Relaxed structures from a DFT study of randomly placed Ru atoms on Si sites in RuSi (Pm-3m); 6.1 per 100 lattice sites, or 12% of the Si sites

They can include metastable forms, forms that only their symmetry keeps from distorting, and reference structures, such as a clean host or a free molecule. Many lattices were held, and may come from another functional. Learned potentials proposed many of the starting structures, and made any amorphous part.

A periodic cell (119 Ru and 93 Si atoms), relaxed in PBEsol with the lattice free:
212
Lattice="0.004 -11.7815 5.9339 2.8999 -5.8379 -11.7604 14.5414 2.9296 2.9452" pbc="T T T"
Ru 4.142 -7.133 -10.295
Si 10.144 -4.398 -10.26
Ru 5.769 -8.694 -8.804
Ru 5.816 -5.835 -8.762
Ru 8.718 -5.81 -8.82
Ru 2.837 -8.794 -8.745
Ru 11.625 -5.846 -8.653
Ru 2.862 -5.856 -8.418
Ru 4.664 -13.355 -7.391
Si 7.215 -4.388 -7.384
Si 10.209 -4.366 -7.394
Si 16.212 -4.113 -7.39
Si 4.204 -10.213 -7.301
Si 10.266 -10.192 -7.264
Si 7.223 -10.029 -7.35
Si 4.379 -7.337 -7.308
Si 7.252 -7.259 -7.331
Si 10.17 -7.299 -7.302
Si 13.084 -7.27 -7.253
Si 4.346 -4.351 -7.291
Si 13.077 -4.357 -7.28
Ru 8.691 -2.895 -6.269
Ru 2.861 -14.621 -5.897
Ru 5.772 -11.416 -5.871
Ru 8.67 -11.35 -5.881
Ru 2.868 -8.78 -5.854
Ru 17.403 -8.772 -5.867
Ru 8.719 -5.796 -5.948
Ru 5.783 -2.925 -5.943
Ru 5.716 -15.189 -5.787
Ru 2.884 -11.721 -5.824
Ru 11.577 -11.701 -5.83
Ru 11.627 -8.757 -5.793
Ru 14.515 -8.792 -5.839
Ru 5.787 -8.631 -5.83
Ru 8.71 -8.602 -5.839
Ru 5.788 -5.793 -5.848
Ru 11.593 -5.822 -5.771
Ru 2.897 -2.916 -5.836
Ru 11.577 -2.901 -5.815
Ru 14.49 -2.946 -5.816
Ru 14.508 -5.856 -5.745
Ru 2.885 -5.849 -5.666
Ru 7.215 -13.282 -4.77
Si 9.799 -13.197 -4.778
Si 4.632 -13.265 -4.692
Si 4.133 -16.408 -4.361
Si 13.044 -13.186 -4.373
Si 13.095 -10.263 -4.388
Si 4.32 -10.234 -4.375
Si 15.974 -7.357 -4.363
Si 10.178 -7.285 -4.37
Si 13.096 -7.286 -4.356
Si 7.259 -7.214 -4.402
Si 1.421 -4.385 -4.389
Si 13.034 -4.378 -4.355
Si 10.044 -4.324 -4.397
Ru 7.449 -4.21 -4.425
Ru 7.502 -1.727 -4.364
Si 10.01 -1.598 -4.393
Si 13.101 -1.494 -4.42
Si 15.936 -1.361 -4.399
Si 7.273 -16.226 -4.289
Si 7.228 -10.211 -4.338
Si 10.204 -10.241 -4.308
Si 16.021 -10.216 -4.349
Si 4.332 -7.299 -4.336
Si 4.41 -4.396 -4.347
Si 15.927 -4.395 -4.284
Ru 8.78 -14.671 -3.086
Ru 8.705 -11.744 -3.024
Ru 11.689 -11.71 -2.955
Ru 2.913 -8.802 -2.976
Ru 5.772 -14.723 -2.918
Ru 14.541 -14.673 -2.941
Ru 2.897 -11.735 -2.915
Ru 5.79 -11.732 -2.945
Ru 14.534 -11.723 -2.887
Ru 5.82 -8.8 -2.92
Ru 8.714 -8.78 -2.942
Ru 14.528 -8.797 -2.918
Ru 11.651 -8.726 -2.914
Ru 5.803 -5.903 -2.869
Ru 8.732 -5.939 -2.89
Ru 14.524 -5.856 -2.853
Ru 11.62 -5.825 -2.857
Ru 2.881 -2.997 -2.937
Ru 11.594 -2.924 -2.919
Ru 14.499 -2.919 -2.898
Ru 2.906 -14.661 -2.807
Ru 11.689 -14.691 -2.802
Ru 2.908 -5.885 -2.777
Ru 5.78 -3.037 -2.844
Ru 8.718 -3.123 -2.566
Si 7.211 -13.234 -1.628
Si 10.213 -13.125 -1.575
Si 4.352 -13.209 -1.489
Si 4.39 -10.313 -1.488
Si 7.308 -10.282 -1.498
Si 13.019 -10.271 -1.468
Si 1.383 -7.357 -1.477
Si 7.299 -7.381 -1.488
Si 1.382 -4.419 -1.484
Si 1.497 -1.561 -1.523
Si 7.511 -1.352 -1.493
Si 12.884 -1.356 -1.484
Ru 10.077 -1.188 -1.51
Ru 16.198 -13.385 -1.431
Si 13.182 -13.232 -1.429
Si 16.026 -10.35 -1.417
Si 1.467 -10.323 -1.426
Ru 10.156 -10.292 -1.383
Si 10.192 -7.365 -1.431
Si 16.013 -7.355 -1.431
Si 13.105 -7.306 -1.442
Si 7.245 -4.514 -1.401
Si 13.079 -4.367 -1.429
Si 15.989 -4.389 -1.396
Si 4.421 -1.615 -1.448
Si 4.388 -7.274 -1.303
Si 4.335 -4.537 -1.279
Si 10.284 -4.391 -1.313
Ru 8.606 -11.838 -0.158
Ru 2.948 -8.838 -0.164
Ru 11.722 -11.799 -0.066
Ru 3.007 -0.267 -0.07
Ru 2.918 -11.799 -0.008
Ru 5.787 -11.84 -0.002
Ru 5.823 -8.899 -0.012
Ru 14.54 -8.831 -0.023
Ru 8.673 -8.7 0.033
Ru 11.68 -8.701 0.043
Ru 14.569 -5.889 0.042
Ru 8.862 -5.827 0.027
Ru 2.822 -3.065 -0.029
Ru 5.884 -3.06 0.019
Ru 14.534 -2.961 0.01
Ru 5.903 -0.254 0.034
Ru 14.488 -0.052 -0.039
Ru 14.556 -11.753 0.063
Ru 2.621 -6.008 0.128
Ru 6.081 -6.023 0.086
Ru 11.709 -5.834 0.079
Ru 11.657 -2.892 0.076
Ru 8.783 -2.907 0.208
Ru 8.771 0.025 0.331
Ru 11.609 0.025 0.271
Si 7.201 -10.402 1.349
Si 10.223 -10.201 1.294
Si 4.301 -10.322 1.351
Ru 4.333 -4.642 1.367
Si 13.114 1.493 1.415
Si 4.45 -13.293 1.531
Si 1.446 -13.213 1.481
Si 13.145 -10.254 1.475
Si 15.998 -10.298 1.501
Si 10.181 -7.292 1.51
Si 13.153 -7.314 1.54
Si 7.306 -4.379 1.531
Si 10.181 -4.401 1.548
Si 13.075 -4.382 1.521
Si 1.42 -4.33 1.534
Si 4.304 -1.582 1.456
Si 13.082 -1.483 1.529
Si 10.184 1.534 1.541
Si 7.282 -1.521 1.568
Si 10.208 -1.468 1.6
Ru 1.615 -10.096 1.656
Ru 4.336 -7.275 1.719
Si 7.066 -7.417 1.825
Si 1.775 -7.628 1.869
Ru 8.826 -11.566 2.61
Ru 11.61 -11.753 2.692
Ru 2.991 -11.93 2.937
Ru 5.92 -9.212 2.938
Ru 8.807 -8.757 2.892
Ru 11.659 -8.789 2.934
Ru 14.569 -8.821 2.884
Ru 14.411 -2.898 2.931
Ru 14.514 -0.012 2.871
Ru 5.924 -11.976 3.015
Ru 14.511 -11.766 3.003
Ru 11.639 -5.856 2.99
Ru 14.532 -5.857 2.957
Ru 8.752 -5.84 2.982
Ru 11.565 -2.928 3.017
Ru 5.792 -2.833 2.956
Ru 2.856 -5.619 3.116
Ru 5.877 -5.589 3.083
Ru 8.705 -2.918 3.075
Ru 11.664 0.045 3.132
Ru 3.337 -9.153 3.281
Si 1.345 -10.211 4.153
Si 7.576 -10.386 4.425
Si 12.884 -10.389 4.421
Ru 7.005 -7.417 4.45
Si 13.112 -7.397 4.383
Si 13.068 -4.37 4.413
Si 4.492 -10.727 4.499
Ru 10.16 -10.486 4.462
Si 10.084 -7.41 4.47
Si 4.5 -7.278 4.53
Si 10.156 -4.433 4.475
Si 13.076 -1.45 4.473
Ru 14.46 -8.926 5.71
Ru 5.795 -9.272 5.795
Ru 11.599 -8.787 5.944
Ru 11.528 -5.884 5.913
Ru 14.3 -5.857 5.878
Ru 8.714 -8.831 6.043
Si 13 -7.297 7.393
Ru 14.623 -8.786 8.437

A periodic cell (119 Ru and 93 Si atoms), relaxed in PBEsol with the lattice free:
212
Lattice="-2.8955 5.9421 -11.6069 2.8965 -11.8663 -5.7947 -14.6178 -3.0087 0.0164" pbc="T T T"
Ru -14.605 -8.925 -17.345
Si -4.378 -4.48 -16.11
Si -1.456 -4.474 -15.961
Si -4.375 -7.39 -15.944
Si -10.338 -7.379 -15.848
Si -13.079 -7.435 -15.733
Si -7.398 -7.582 -15.627
Ru -8.619 -2.963 -14.557
Ru -11.69 -2.904 -14.562
Ru -11.771 -9.222 -14.505
Ru -5.882 -6.099 -14.492
Ru -14.619 -5.968 -14.493
Ru -0.032 -5.957 -14.48
Ru -2.942 -5.94 -14.508
Ru -8.873 -5.846 -14.479
Ru -11.694 -5.697 -14.537
Ru -5.785 -3.334 -14.548
Ru -14.596 -3.014 -14.522
Ru -2.887 -3.04 -14.512
Ru -9.054 -8.971 -14.364
Ru -4.581 -1.477 -13.281
Si -13.231 -4.453 -13.079
Si -7.269 -4.531 -13.091
Si -10.183 -4.204 -13.09
Si -13.064 -1.458 -13.075
Ru -10.152 -1.462 -13.076
Si -1.509 -1.491 -13.07
Si -7.184 -1.374 -13.085
Si -13.252 -10.484 -13.021
Ru -12.832 -7.464 -12.994
Si -4.419 -7.43 -12.98
Si -1.478 -7.416 -13.011
Si -4.336 -4.486 -13.021
Si -1.353 -4.453 -13.04
Si -16.023 -1.527 -13.042
Si -4.321 1.492 -12.964
Ru -7.543 -7.506 -12.927
Si -10.271 1.336 -12.917
Si -10.301 -7.405 -12.833
Ru -11.649 -5.557 -11.653
Ru -11.674 -9.364 -11.596
Ru -0.045 -8.922 -11.563
Ru -0.003 -5.959 -11.577
Ru -14.599 -5.943 -11.585
Ru -5.819 -5.918 -11.586
Ru -2.906 -5.926 -11.612
Ru -8.781 -5.584 -11.603
Ru -14.628 -3.018 -11.601
Ru -5.778 -3.013 -11.573
Ru -2.886 -2.975 -11.621
Ru -8.603 -2.825 -11.595
Ru -14.635 -0.124 -11.568
Ru -2.901 0.016 -11.6
Ru -8.653 0.052 -11.552
Ru -14.643 2.987 -11.564
Ru -2.871 2.983 -11.574
Ru -8.747 -9.418 -11.542
Ru -5.81 -9 -11.526
Ru -2.928 -8.902 -11.502
Ru -11.723 -2.841 -11.545
Ru -11.713 -0.045 -11.51
Ru -5.789 0.07 -11.523
Ru -8.826 3.034 -11.494
Ru -5.758 3.023 -11.515
Ru -11.751 3.098 -11.458
Si -12.801 -7.45 -10.487
Ru -10.215 -7.484 -10.468
Si -7.638 -7.482 -10.446
Si -4.395 -7.306 -10.192
Si -1.412 -4.419 -10.16
Si -4.359 -1.457 -10.207
Si -1.452 -1.49 -10.171
Si -10.133 -1.447 -10.217
Si -13.144 1.393 -10.198
Si -7.282 1.521 -10.164
Si -13.197 -10.474 -10.107
Si -1.449 -7.373 -10.138
Si -13.173 -4.465 -10.135
Si -10.226 -4.411 -10.075
Si -7.273 -4.394 -10.126
Si -4.358 -4.394 -10.142
Si -13.176 -1.57 -10.103
Si -7.239 -1.437 -10.125
Si -16.078 1.384 -10.135
Si -1.475 1.434 -10.138
Si -4.37 1.518 -10.104
Si -4.349 4.48 -10.111
Si -10.245 -10.51 -10.027
Si -4.38 -10.352 -9.973
Ru -10.287 1.537 -10.006
Si -7.184 -10.434 -9.933
Ru -8.845 -11.973 -8.676
Ru -11.729 -11.931 -8.67
Ru -11.721 -8.981 -8.713
Ru -8.817 -8.897 -8.689
Ru -0.008 -8.849 -8.672
Ru -5.921 -8.503 -8.709
Ru -11.712 -5.976 -8.737
Ru -8.747 -5.923 -8.728
Ru -0.009 -5.943 -8.679
Ru -2.903 -5.754 -8.733
Ru -5.81 -5.731 -8.702
Ru -14.625 -3.073 -8.693
Ru -11.707 -3.051 -8.669
Ru -8.773 -2.973 -8.706
Ru -0.007 -2.968 -8.704
Ru -2.931 -2.873 -8.717
Ru -5.84 -2.846 -8.707
Ru -14.603 -0.198 -8.689
Ru -11.703 -0.172 -8.667
Ru -8.715 -0.067 -8.663
Ru -2.923 0.026 -8.689
Ru -2.884 2.949 -8.678
Ru -2.965 -8.544 -8.633
Ru -5.82 0.055 -8.638
Ru -8.547 2.906 -8.62
Ru -5.754 2.998 -8.632
Ru -1.744 -10.515 -7.517
Ru -4.535 -10.352 -7.548
Ru -7.133 -10.368 -7.401
Si -10.264 -7.454 -7.371
Si -10.142 1.521 -7.382
Si -13.161 -7.485 -7.303
Si 1.45 -7.427 -7.254
Si -13.14 -4.547 -7.273
Si -10.239 -4.533 -7.289
Si -7.301 -4.446 -7.281
Si -4.382 -4.391 -7.259
Si -1.439 -4.425 -7.281
Si -1.456 -1.508 -7.274
Si -10.288 -13.383 -7.202
Si -10.195 -10.413 -7.248
Si 1.395 -10.339 -7.19
Si -7.353 -7.361 -7.223
Si -1.441 -7.376 -7.158
Si -4.402 -7.272 -7.213
Si -13.171 -1.628 -7.212
Si -10.225 -1.534 -7.243
Si -7.3 -1.469 -7.23
Si -4.386 -1.445 -7.168
Si -13.16 1.193 -7.24
Si -1.486 1.431 -7.23
Si -7.253 1.461 -7.153
Si -4.385 1.498 -7.194
Ru -8.789 -5.953 -5.859
Ru -8.796 -3.025 -5.852
Ru -2.997 -11.967 -5.791
Ru -11.729 -11.914 -5.779
Ru -8.822 -11.901 -5.794
Ru -0.033 -11.897 -5.825
Ru -11.702 -8.97 -5.823
Ru -8.793 -8.893 -5.821
Ru -2.996 -8.882 -5.834
Ru -0.033 -8.901 -5.794
Ru -5.85 -8.74 -5.795
Ru -11.693 -6.055 -5.836
Ru 0.02 -5.921 -5.788
Ru -5.84 -5.833 -5.801
Ru -2.906 -5.834 -5.849
Ru -11.693 -3.163 -5.796
Ru -14.614 -3.118 -5.798
Ru -2.872 -2.956 -5.832
Ru 0.032 -3.001 -5.813
Ru -5.884 -2.935 -5.844
Ru -14.653 -0.253 -5.786
Ru -11.729 -0.3 -5.785
Ru -8.814 -0.047 -5.776
Ru -2.941 0.01 -5.78
Ru -5.904 -11.928 -5.745
Ru -5.876 0.045 -5.721
Si -4.433 -10.482 -4.469
Si -7.305 -10.33 -4.481
Si -7.385 -1.544 -4.491
Si -10.273 -10.399 -4.386
Si -13.121 -7.466 -4.364
Si -10.236 -7.465 -4.407
Si 1.384 -7.441 -4.353
Si -7.393 -4.519 -4.428
Si -1.36 -4.407 -4.39
Si -10.271 -1.622 -4.381
Si -1.44 -1.447 -4.419
Si -7.262 -7.43 -4.321
Si -4.2 -7.353 -4.275
Si -13.149 -4.528 -4.337
Si -10.278 -4.529 -4.336
Si -13.17 -1.587 -4.349
Si -1.447 1.473 -4.333
Ru -1.658 -7.429 -4.159
Si -4.42 -4.132 -4.197
Si -4.436 1.345 -4.164
Ru -4.401 -1.593 -4.089
Ru -8.751 -5.977 -3.026
Ru -5.746 -5.995 -2.958
Ru -11.621 -6.027 -2.923
Ru 0.032 -5.868 -2.888
Ru -2.858 -5.547 -2.944
Ru -8.925 -3.091 -2.948
Ru -6.252 -3.115 -2.933
Ru -14.541 -3.006 -2.87
Ru -11.745 -3.018 -2.896
Ru 0.181 -2.967 -2.881
Ru -8.859 -0.35 -2.862
Ru -2.694 0.039 -2.891
Ru -2.555 -2.812 -2.82
Ru -6.113 -0.379 -2.817
Ru -4.439 -4.146 -1.582
Si -4.333 -1.558 -1.572
Si -13.063 -4.502 -1.429
Ru -10.198 -4.497 -1.373
Si -10.321 -1.579 -1.412
Si -1.315 -1.416 -1.385
Si -7.435 -1.584 -1.307

A periodic cell (119 Ru and 93 Si atoms), relaxed in PBEsol with the lattice free:
212
Lattice="0.0139 -5.7945 12.0218 -8.6858 8.6879 5.9991 -11.5625 -8.6652 -3.0054" pbc="T T T"
Si -10.001 -7.226 -1.52
Si -12.859 -6.987 -1.528
Ru -11.575 -8.595 -0.211
Ru -14.55 -5.797 -0.094
Ru -8.746 -5.759 0.227
Ru -8.727 -2.894 0.251
Ru -11.589 -5.741 0.41
Ru -5.84 -2.928 0.403
Si -1.396 -1.443 1.44
Si -15.875 -4.446 1.526
Si -13.035 -1.418 1.507
Si -4.333 -1.442 1.503
Ru -13.189 -7.404 1.581
Si -10.217 -7.297 1.58
Si -13.12 -4.385 1.582
Si -4.27 -4.37 1.563
Si -10.137 -1.397 1.566
Si -7.313 -1.398 1.557
Si -7.306 -4.363 1.708
Si -10.142 -4.305 1.695
Ru -2.847 0.076 2.658
Ru -8.714 -8.648 2.945
Ru -17.332 -2.935 2.939
Ru -2.858 -2.872 2.917
Ru -11.569 0.027 2.95
Ru -5.759 0.012 2.884
Ru -14.476 0.051 2.905
Ru -14.451 -2.871 3.008
Ru -17.325 -0.102 3.011
Ru -8.66 0.028 3.015
Ru -8.71 2.903 3.011
Ru -5.823 2.866 3.008
Ru -8.683 -5.77 3.148
Ru -5.77 -5.769 3.123
Ru -11.569 -2.868 3.079
Ru -11.579 -5.782 3.234
Ru -8.666 -2.867 3.163
Ru -5.77 -2.863 3.166
Ru -11.6 -8.658 3.258
Ru -14.463 -5.78 3.259
Si -10.119 -10.148 4.43
Si -13.296 1.728 4.423
Si -7.218 -7.247 4.473
Si -15.911 -4.286 4.523
Si -18.774 -1.436 4.462
Si -15.869 -1.362 4.494
Si -13.032 -1.369 4.459
Si -10.124 -1.417 4.513
Ru -4.123 -1.23 4.531
Ru -1.582 -1.225 4.531
Si -7.116 1.398 4.521
Si -10.153 1.45 4.47
Ru -15.813 1.76 4.476
Si -10.177 4.27 4.52
Si -7.197 4.316 4.509
Ru -13.342 4.464 4.471
Si -12.967 -10.176 4.628
Si -10.125 -7.216 4.585
Si -13.005 -4.302 4.572
Si -10.12 -4.325 4.58
Si -7.19 -4.333 4.585
Si -4.328 -4.205 4.559
Si -7.102 -1.382 4.564
Ru -4.153 1.273 4.566
Si -12.979 -7.196 4.693
Ru -11.566 -11.649 5.847
Ru -8.678 -8.698 5.878
Ru -17.346 -2.873 5.901
Ru -14.444 -2.852 5.945
Ru -11.55 -0.009 5.92
Ru -8.64 0.008 5.944
Ru -11.601 2.869 5.931
Ru -5.777 -5.81 6.007
Ru -11.548 -2.9 6.025
Ru -17.369 0.008 5.988
Ru -14.443 0.029 5.96
Ru -8.676 2.895 5.973
Ru -11.521 -8.707 6.142
Ru -11.548 -5.789 6.133
Ru -8.664 -5.795 6.062
Ru -14.451 -5.745 6.129
Ru -8.649 -2.897 6.076
Ru -5.759 -2.881 6.09
Ru -2.834 -2.856 6.141
Ru -5.786 2.854 6.058
Ru -11.596 5.763 6.092
Ru -8.66 5.798 6.07
Ru -14.442 -8.645 6.236
Ru -5.753 -0.023 6.238
Ru -14.501 2.928 6.33
Ru -2.889 -0.009 6.477
Si -9.995 -10.289 7.359
Si -7.242 -7.214 7.445
Si -15.926 -1.426 7.417
Si -13.009 -1.429 7.42
Si -10.117 -1.426 7.443
Si -10.133 1.449 7.412
Si -10.091 -7.235 7.53
Si -4.022 -7.075 7.469
Si -1.584 -4.562 7.515
Ru -4.135 -4.546 7.531
Si -15.916 -4.323 7.484
Si -12.985 -4.341 7.531
Si -10.083 -4.342 7.548
Si -7.136 -4.345 7.518
Si -7.221 -1.476 7.544
Si -18.932 -1.347 7.477
Si -15.984 1.428 7.48
Si -12.99 1.447 7.463
Si -7.239 1.453 7.513
Si -10.096 4.326 7.454
Si -7.205 4.348 7.483
Si -13.049 -10.046 7.594
Si -15.899 -7.228 7.581
Si -12.979 -7.234 7.6
Si -4.352 -1.576 7.626
Si -4.371 1.475 7.646
Ru -5.611 -8.61 8.519
Ru -11.607 -11.501 8.722
Ru -8.641 -8.685 8.769
Ru -17.349 -2.843 8.803
Ru -14.489 0.015 8.848
Ru -11.585 -0.005 8.818
Ru -11.53 2.894 8.833
Ru -14.443 -2.88 8.858
Ru -8.667 0.001 8.872
Ru -8.657 2.918 8.939
Ru -17.355 -5.767 8.95
Ru -14.448 -5.782 9.034
Ru -8.66 -5.804 9.028
Ru -11.55 -2.889 8.968
Ru -8.655 -2.912 9.018
Ru -5.788 2.901 9.019
Ru -8.673 5.829 8.968
Ru -14.453 -8.661 9.126
Ru -11.496 -8.624 9.06
Ru -11.545 -5.778 9.052
Ru -5.82 -5.791 9.052
Ru -5.774 -2.912 9.093
Ru -2.882 -2.883 9.147
Ru -5.783 -0.005 9.117
Ru -8.756 -11.348 9.335
Ru -2.848 -5.838 9.287
Si -10.064 1.465 10.347
Si -18.877 -4.402 10.449
Si -15.872 -4.355 10.393
Si -13.052 -1.465 10.383
Si -10.1 -1.491 10.416
Si -15.877 -1.418 10.355
Si -13.04 1.439 10.364
Si -10.122 4.471 10.437
Si -7.027 -10.029 10.524
Ru -7.096 -7.547 10.48
Si -15.901 -7.258 10.52
Si -9.98 -7.32 10.546
Si -12.996 -4.366 10.474
Si -10.108 -4.373 10.501
Si -7.243 -4.411 10.537
Si -4.367 -4.399 10.535
Si -1.379 -4.371 10.503
Si -7.209 -1.477 10.495
Si -7.201 1.471 10.478
Si -7.256 4.38 10.476
Ru -12.824 -10.287 10.565
Ru -4.576 -7.468 10.581
Si -12.977 -7.317 10.582
Si -4.347 -1.452 10.579
Si -10.343 -10.223 10.694
Ru -17.336 -2.902 11.616
Ru -11.531 0.005 11.614
Ru -11.544 2.909 11.619
Ru -14.474 -0.01 11.745
Ru -8.684 0.007 11.737
Ru -17.349 -5.838 11.849
Ru -14.471 -2.927 11.763
Ru -11.567 -2.9 11.905
Ru -8.683 2.909 11.902
Ru -8.684 5.804 11.949
Ru -14.473 -5.803 11.994
Ru -11.561 -5.782 12.005
Ru -8.686 -5.788 12.039
Ru -2.906 -5.803 12.001
Ru -8.687 -2.895 11.977
Ru -5.825 -2.898 12.049
Ru -2.949 -2.887 11.997
Ru -14.465 -8.701 12.098
Ru -5.835 -5.789 12.065
Ru -5.807 -0.009 12.057
Ru -11.558 -8.647 12.159
Si -15.921 -1.449 13.26
Si -13.007 -4.328 13.401
Si -12.697 -1.313 13.42
Si -15.896 -7.252 13.479
Si -16.034 -4.288 13.479
Si -10.136 -4.272 13.496
Si -7.28 -4.301 13.531
Si -4.387 -4.302 13.459
Ru -18.493 -4.128 13.523
Si -7.372 -1.373 13.524
Si -4.328 -1.434 13.537
Ru -10.174 -1.203 13.486
Ru -10.252 1.283 13.485
Si -7.38 1.369 13.504
Ru -14.462 -2.798 14.563
Ru -20.186 -5.725 14.972
Ru -11.594 -2.91 15.006
Ru -5.797 -0.043 15.006
Ru -8.671 2.871 15.018
Ru -8.686 -0.003 15.242
Ru -11.471 0.026 15.315
Si -7.185 1.533 16.494
Si -10.07 1.471 16.648
